Relaxed crystal structures

Pd3Hg2Se (Cmcm), relaxed in r2SCAN:
{"group": "Cmcm", "cell": {"a": 4.257, "b": 24.892, "c": 4.246}, "sites": [["Pd", "4c", 0, 0.2511, 0.25], ["Pd", "4c", 0, 0.3689, 0.25], ["Pd", "4c", 0, 0.1324, 0.25], ["Se", "4c", 0, 0.8086, 0.25], ["Hg", "4c", 0, 0.952, 0.25], ["Hg", "4c", 0, 0.5558, 0.25]]}

PdSeBr (P42/mmc), relaxed in r2SCAN:
{"group": "P4_2/mmc", "cell": {"a": 7.397, "c": 5.368}, "sites": [["Pd", "4j", 0.2474, 0, 0], ["Se", "4l", 0.2188, 0, 0.5], ["Br", "4k", 0.2364, 0.5, 0.5]]}

Pd2SeBr2 (I-4m2), relaxed in r2SCAN:
{"group": "I-4m2", "cell": {"a": 3.645, "c": 19.182}, "sites": [["Se", "2a", 0, 0, 0], ["Pd", "4f", 0, 0.5, 0.0815], ["Br", "4e", 0, 0, 0.171]]}

KPd8Se4Br8 (P-4m2), relaxed in r2SCAN:
{"group": "P-4m2", "cell": {"a": 7.332, "c": 10.741}, "sites": [["K", "1d", 0, 0, 0.5], ["Se", "4h", 0.2494, 0.2494, 0], ["Pd", "4j", 0.2505, 0, 0.1465], ["Pd", "4k", 0.2466, 0.5, 0.1459], ["Br", "8l", 0.2546, 0.2501, 0.3082]]}

NaPd8Se4Br8 (P-4m2), relaxed in r2SCAN:
{"group": "P-4m2", "cell": {"a": 7.295, "c": 10.312}, "sites": [["Na", "1d", 0, 0, 0.5], ["Se", "4h", 0.2497, 0.2497, 0], ["Pd", "4j", 0.2495, 0, 0.1526], ["Pd", "4k", 0.2435, 0.5, 0.153], ["Br", "8l", 0.252, 0.248, 0.3227]]}

KPd4Se2Br4 (P-42m), relaxed in r2SCAN:
{"group": "P-42m", "cell": {"a": 5.205, "c": 10.861}, "sites": [["K", "1c", 0, 0, 0.5], ["Se", "2e", 0.5, 0, 0], ["Pd", "4n", 0.254, 0.254, 0.1454], ["Br", "4m", 0, 0.5, 0.309]]}

KPd4Se2Cl4 (P-42m), relaxed in r2SCAN:
{"group": "P-42m", "cell": {"a": 5.034, "c": 10.528}, "sites": [["K", "1c", 0, 0, 0.5], ["Se", "2e", 0.5, 0, 0], ["Pd", "4n", 0.254, 0.254, 0.153], ["Cl", "4m", 0, 0.5, 0.3129]]}

CsPd4Se2Cl4 (P-42m), relaxed in r2SCAN:
{"group": "P-42m", "cell": {"a": 5.072, "c": 11.31}, "sites": [["Cs", "1c", 0, 0, 0.5], ["Se", "2e", 0.5, 0, 0], ["Pd", "4n", 0.2516, 0.2516, 0.1417], ["Cl", "4m", 0, 0.5, 0.2891]]}

KPd4Se2F4 (P-42m), relaxed in r2SCAN:
{"group": "P-42m", "cell": {"a": 4.658, "c": 9.467}, "sites": [["K", "1c", 0, 0, 0.5], ["Se", "2e", 0.5, 0, 0], ["Pd", "4n", 0.2563, 0.2563, 0.1762], ["F", "4m", 0, 0.5, 0.327]]}

CsPd4Se2Cl4 (I-4m2), relaxed in r2SCAN:
{"group": "I-4m2", "cell": {"a": 7.155, "c": 13.462}, "sites": [["Cs", "2b", 0, 0, 0.5], ["Se", "2a", 0, 0, 0], ["Se", "2c", 0, 0.5, 0.25], ["Pd", "8i", 0.2506, 0, 0.8755], ["Cl", "4e", 0, 0, 0.2385], ["Cl", "4f", 0, 0.5, 0.4917]]}

CsPd4Se2Cl4 (I-42m), relaxed in r2SCAN:
{"group": "I-42m", "cell": {"a": 5.072, "c": 22.617}, "sites": [["Cs", "2a", 0, 0, 0], ["Se", "4d", 0, 0.5, 0.25], ["Pd", "8i", 0.2552, 0.2552, 0.1791], ["Cl", "8h", 0, 0.5, 0.1055]]}
